Relaxed structures: Cmcm YSi(010) on Pm-3m HfIr3(110)

4 cells of YSi(010) on 3 of HfIr3(110), with [001] along [001]; the film is strained by +2.3% and −2.6% in the plane and +0.4% along its normal. The learned potential PET-MAD placed the film on the substrate, for up to three pairs of terminations. DFT then relaxed up to 6 Å on each side of the interface, with the rest of the substrate held and the rest of the film rigid, and the same atoms of each slab alone.

The interface (15 Hf, 45 Ir, 24 Si and 24 Y atoms), relaxed in r2SCAN+rVV10:
108
Lattice="3.926 0 0 0 16.6566 0 0 0 40.96" pbc="T T F"
Hf 0 2.776 6.72
Ir 0.001 5.548 6.738
Hf 0 8.328 6.72
Ir 0.001 11.1 6.738
Hf 0 13.88 6.72
Ir 0.001 16.653 6.738
Ir 1.963 1.383 7.958
Ir 1.964 4.165 7.955
Ir 1.963 6.935 7.958
Ir 1.964 9.717 7.955
Ir 1.963 12.487 7.958
Ir 1.964 15.27 7.955
Hf 3.923 0 9.42
Ir 0.002 2.775 9.365
Hf 3.923 5.552 9.42
Ir 0.002 8.327 9.365
Hf 3.923 11.104 9.42
Ir 0.002 13.879 9.365
Ir 1.963 1.394 10.78
Ir 1.963 4.156 10.782
Ir 1.963 6.946 10.78
Ir 1.963 9.708 10.782
Ir 1.963 12.498 10.78
Ir 1.963 15.26 10.782
Ir 0 0 12.176
Hf 0 2.776 12.176
Ir 0 5.552 12.176
Hf 0 8.328 12.176
Ir 0 11.104 12.176
Hf 0 13.88 12.176
Ir 1.963 1.388 13.564
Ir 1.963 4.164 13.564
Ir 1.963 6.94 13.564
Ir 1.963 9.716 13.564
Ir 1.963 12.492 13.564
Ir 1.963 15.269 13.564
Ir 0 2.776 14.939
Hf 0 5.555 14.966
Ir 0 8.323 14.963
Hf 0 11.105 14.954
Ir 0 13.887 14.963
Hf 0 16.655 14.966
Ir 1.963 1.381 16.324
Ir 1.963 4.172 16.324
Ir 1.963 9.702 16.347
Ir 1.963 12.507 16.347
Ir 1.963 6.936 16.379
Ir 1.963 15.274 16.379
Hf 0 2.777 17.633
Hf 0 8.288 17.675
Ir 0 11.105 17.731
Hf 0 13.921 17.675
Ir 0 0.004 17.803
Ir 0 5.55 17.803
Ir 1.963 1.471 19.058
Ir 1.963 4.083 19.058
Ir 1.962 9.797 19.074
Ir 1.963 12.414 19.074
Ir 1.963 6.913 19.26
Ir 1.963 15.297 19.26
Y 3.925 0.447 20.692
Y 3.925 5.107 20.692
Y 3.925 8.886 20.825
Y 3.925 13.325 20.825
Si 1.962 2.777 21.12
Si 1.962 11.105 21.211
Si 1.962 6.955 21.672
Si 1.962 15.256 21.672
Si 3.925 2.777 22.822
Si 3.925 11.105 22.905
Si 3.925 6.925 23.208
Si 3.925 15.286 23.207
Y 1.962 0.771 23.792
Y 1.962 4.783 23.792
Y 1.962 9.07 23.823
Y 1.962 13.141 23.823
Y 3.925 2.777 26.073
Y 3.925 6.941 26.073
Y 3.925 11.105 26.073
Y 3.925 15.27 26.073
Si 1.962 0.695 26.766
Si 1.962 4.859 26.766
Si 1.962 9.023 26.766
Si 1.962 13.187 26.766
Si 3.925 0.695 28.351
Si 3.925 4.859 28.351
Si 3.925 9.023 28.351
Si 3.925 13.187 28.351
Y 1.962 2.777 29.044
Y 1.962 6.941 29.044
Y 1.962 11.105 29.044
Y 1.962 15.269 29.044
Y 3.922 0.695 31.334
Y 3.922 4.859 31.334
Y 3.922 9.023 31.334
Y 3.922 13.187 31.334
Si 1.957 2.779 32.055
Si 1.957 6.943 32.055
Si 1.957 11.107 32.055
Si 1.957 15.271 32.055
Si 3.919 2.781 33.613
Si 3.919 6.945 33.613
Si 3.919 11.109 33.613
Si 3.919 15.273 33.613
Y 1.955 0.7 34.241
Y 1.955 4.864 34.241
Y 1.955 9.028 34.241
Y 1.955 13.193 34.241

The strained slab of Cmcm YSi(010) alone (24 Si and 24 Y atoms), relaxed in r2SCAN+rVV10:
48
Lattice="3.926 0 0 0 16.6566 0 0 0 26.88" pbc="T T F"
Y 3.919 0.697 6.743
Y 3.919 4.861 6.743
Y 3.918 9.025 6.743
Y 3.919 13.189 6.743
Si 1.955 2.779 7.347
Si 1.955 6.943 7.347
Si 1.955 11.107 7.346
Si 1.955 15.271 7.347
Si 3.918 2.778 8.966
Si 3.918 6.942 8.966
Si 3.918 11.107 8.966
Si 3.918 15.271 8.966
Y 1.956 0.696 9.648
Y 1.956 4.86 9.648
Y 1.956 9.025 9.647
Y 1.956 13.189 9.647
Y 3.92 2.777 11.955
Y 3.92 6.941 11.955
Y 3.92 11.105 11.955
Y 3.92 15.27 11.955
Si 1.956 0.695 12.648
Si 1.956 4.859 12.648
Si 1.956 9.023 12.648
Si 1.956 13.187 12.648
Si 3.919 0.695 14.233
Si 3.919 4.859 14.233
Si 3.919 9.023 14.233
Si 3.919 13.187 14.233
Y 1.957 2.777 14.926
Y 1.957 6.941 14.926
Y 1.957 11.105 14.926
Y 1.957 15.269 14.926
Y 3.917 0.695 17.216
Y 3.917 4.859 17.216
Y 3.917 9.023 17.216
Y 3.917 13.187 17.216
Si 1.951 2.779 17.937
Si 1.951 6.943 17.937
Si 1.951 11.107 17.937
Si 1.951 15.271 17.937
Si 3.913 2.781 19.495
Si 3.913 6.945 19.495
Si 3.913 11.109 19.495
Si 3.913 15.273 19.495
Y 1.949 0.7 20.123
Y 1.949 4.864 20.123
Y 1.949 9.028 20.123
Y 1.949 13.193 20.123
